Relaxed structures: P63/mmc GaS(0001) on P63/m LaBr3(10-10)

7 cells of GaS(0001) on 2 of LaBr3(10-10), with [1-540] along [0001]; the film is strained by −2.8% and −4.6% in the plane and +2.4% along its normal. The learned potential PET-MAD placed the film on the substrate, for up to three pairs of terminations. DFT then relaxed up to 6 Å on each side of the interface, with the rest of the substrate held and the rest of the film rigid, and the same atoms of each slab alone.

The interface (36 Br, 42 Ga, 12 La and 42 S atoms), relaxed in r2SCAN+rVV10:
132
Lattice="-9.0303 0 0 -4.5152 -7.973 0 0 0 57.6" pbc="T T F"
Br -7.9 -3.038 7.283
Br -3.385 -3.038 7.283
Br -12.415 -6.148 8.75
Br -7.9 -6.148 8.75
La -10.155 -3.969 9.064
La -5.64 -3.969 9.064
Br -5.64 -0.893 9.359
Br -1.125 -0.893 9.359
Br -7.902 -3.158 11.02
Br -3.386 -3.158 11.02
La -7.902 -0.027 11.299
La -3.387 -0.027 11.299
Br -10.161 -5.908 11.539
Br -5.645 -5.908 11.539
Br -5.644 -1.261 13.007
Br -1.129 -1.261 13.007
Br -12.417 -6.712 14.198
Br -7.902 -6.712 14.198
Br -7.902 -2.108 15.665
Br -3.386 -2.108 15.665
La -5.644 0 15.904
La -1.129 0 15.904
Br -10.159 -4.833 16.26
Br -5.644 -4.833 16.26
Br -12.417 -7.126 17.849
Br -7.902 -7.126 17.849
La -7.902 -3.987 18.205
La -3.386 -3.987 18.205
Br -5.644 -1.878 18.445
Br -1.129 -1.878 18.445
Br -10.159 -5.248 19.912
Br -5.644 -5.248 19.912
Br -7.902 -2.725 21.102
Br -3.386 -2.725 21.102
Br -7.902 -6.052 22.559
Br -12.413 -6.05 22.557
La -10.157 -3.948 22.818
La -5.643 -3.948 22.822
Br -5.636 -0.809 23.026
Br -1.129 -0.804 23.028
Br -7.908 -3.086 24.745
Br -3.375 -3.086 24.753
La -12.409 -7.972 24.984
La -3.382 -0.002 24.992
Br -10.152 -5.807 25.385
Br -5.643 -5.79 25.375
Br -5.652 -1.018 26.71
Br -1.107 -0.963 26.721
S -8.924 -7.845 29.813
S -5.715 -6.711 29.792
S -11.52 -5.579 29.776
S -8.297 -4.438 29.778
S -5.07 -3.298 29.78
S -1.854 -2.174 29.828
S -7.659 -1.019 29.792
Ga -10.889 -7.466 30.922
Ga -7.653 -6.314 30.939
Ga -4.433 -5.185 30.924
Ga -10.238 -4.068 30.934
Ga -7.017 -2.913 30.918
Ga -3.803 -1.778 30.939
Ga -0.571 -0.631 30.932
Ga -10.886 -7.466 33.359
Ga -7.659 -6.325 33.366
Ga -4.434 -5.188 33.36
Ga -10.239 -4.054 33.364
Ga -7.015 -2.911 33.357
Ga -3.793 -1.773 33.365
Ga -0.565 -0.631 33.362
S -8.939 -7.854 34.497
S -5.714 -6.715 34.497
S -11.519 -5.576 34.497
S -8.294 -4.437 34.497
S -5.069 -3.298 34.497
S -1.844 -2.159 34.497
S -7.649 -1.02 34.497
S -10.858 -7.417 37.709
S -7.633 -6.278 37.709
S -4.408 -5.139 37.709
S -10.213 -4 37.709
S -6.988 -2.861 37.709
S -3.763 -1.722 37.709
S -0.538 -0.583 37.709
Ga -8.912 -7.803 38.85
Ga -5.687 -6.664 38.85
Ga -11.493 -5.525 38.85
Ga -8.268 -4.386 38.85
Ga -5.042 -3.247 38.85
Ga -1.817 -2.108 38.85
Ga -7.623 -0.969 38.85
Ga -8.908 -7.808 41.292
Ga -5.683 -6.668 41.292
Ga -11.489 -5.529 41.292
Ga -8.263 -4.391 41.292
Ga -5.038 -3.251 41.292
Ga -1.813 -2.112 41.292
Ga -7.618 -0.973 41.292
S -10.854 -7.421 42.426
S -7.628 -6.282 42.426
S -4.403 -5.143 42.426
S -10.209 -4.004 42.426
S -6.984 -2.865 42.426
S -3.758 -1.726 42.426
S -0.533 -0.587 42.426
S -8.941 -7.854 45.621
S -5.716 -6.715 45.621
S -11.521 -5.576 45.621
S -8.296 -4.437 45.621
S -5.071 -3.298 45.621
S -1.846 -2.159 45.621
S -7.651 -1.02 45.621
Ga -10.887 -7.467 46.755
Ga -7.662 -6.328 46.755
Ga -4.437 -5.189 46.755
Ga -10.242 -4.05 46.755
Ga -7.017 -2.911 46.755
Ga -3.792 -1.772 46.755
Ga -0.567 -0.633 46.755
Ga -10.893 -7.468 49.192
Ga -7.668 -6.329 49.192
Ga -4.443 -5.189 49.192
Ga -10.248 -4.051 49.192
Ga -7.023 -2.912 49.192
Ga -3.798 -1.773 49.192
Ga -0.573 -0.633 49.192
S -8.948 -7.853 50.33
S -5.723 -6.714 50.33
S -11.528 -5.575 50.33
S -8.303 -4.436 50.33
S -5.077 -3.297 50.33
S -1.852 -2.158 50.33
S -7.658 -1.019 50.33

The strained slab of P63/mmc GaS(0001) alone (42 Ga and 42 S atoms), relaxed in r2SCAN+rVV10:
84
Lattice="-9.0303 0 0 -4.5152 -7.973 0 0 0 33.6" pbc="T T F"
S -8.941 -7.851 6.529
S -5.716 -6.712 6.529
S -11.521 -5.573 6.529
S -8.296 -4.434 6.529
S -5.071 -3.295 6.529
S -1.845 -2.156 6.529
S -7.651 -1.017 6.529
Ga -10.886 -7.465 7.667
Ga -7.661 -6.326 7.667
Ga -4.436 -5.187 7.667
Ga -10.241 -4.048 7.667
Ga -7.016 -2.909 7.667
Ga -3.791 -1.77 7.667
Ga -0.566 -0.631 7.667
Ga -10.88 -7.465 10.104
Ga -7.655 -6.326 10.104
Ga -4.429 -5.187 10.104
Ga -10.235 -4.048 10.104
Ga -7.01 -2.909 10.104
Ga -3.784 -1.77 10.104
Ga -0.559 -0.631 10.104
S -8.934 -7.851 11.238
S -5.708 -6.712 11.238
S -11.514 -5.573 11.238
S -8.289 -4.434 11.238
S -5.063 -3.295 11.238
S -1.838 -2.156 11.238
S -7.643 -1.017 11.238
S -10.853 -7.415 14.45
S -7.628 -6.276 14.45
S -4.403 -5.137 14.45
S -10.208 -3.998 14.45
S -6.983 -2.859 14.45
S -3.757 -1.72 14.45
S -0.532 -0.581 14.45
Ga -8.907 -7.8 15.591
Ga -5.682 -6.661 15.591
Ga -11.487 -5.522 15.591
Ga -8.262 -4.383 15.591
Ga -5.037 -3.244 15.591
Ga -1.812 -2.105 15.591
Ga -7.617 -0.966 15.591
Ga -8.903 -7.805 18.034
Ga -5.678 -6.666 18.034
Ga -11.483 -5.527 18.034
Ga -8.258 -4.388 18.034
Ga -5.033 -3.249 18.034
Ga -1.808 -2.11 18.034
Ga -7.613 -0.971 18.034
S -10.848 -7.418 19.168
S -7.623 -6.279 19.168
S -4.398 -5.14 19.168
S -10.203 -4.001 19.168
S -6.978 -2.862 19.168
S -3.753 -1.723 19.168
S -0.528 -0.584 19.168
S -8.936 -7.851 22.362
S -5.711 -6.712 22.362
S -11.516 -5.573 22.362
S -8.291 -4.434 22.362
S -5.066 -3.295 22.362
S -1.841 -2.156 22.362
S -7.646 -1.017 22.362
Ga -10.882 -7.465 23.496
Ga -7.656 -6.326 23.496
Ga -4.431 -5.187 23.496
Ga -10.236 -4.048 23.496
Ga -7.011 -2.909 23.496
Ga -3.786 -1.77 23.496
Ga -0.561 -0.63 23.496
Ga -10.888 -7.465 25.934
Ga -7.663 -6.326 25.934
Ga -4.438 -5.187 25.934
Ga -10.243 -4.048 25.934
Ga -7.018 -2.909 25.934
Ga -3.792 -1.77 25.934
Ga -0.567 -0.631 25.934
S -8.942 -7.851 27.071
S -5.717 -6.712 27.071
S -11.522 -5.573 27.071
S -8.297 -4.434 27.071
S -5.072 -3.295 27.071
S -1.847 -2.155 27.071
S -7.652 -1.016 27.071
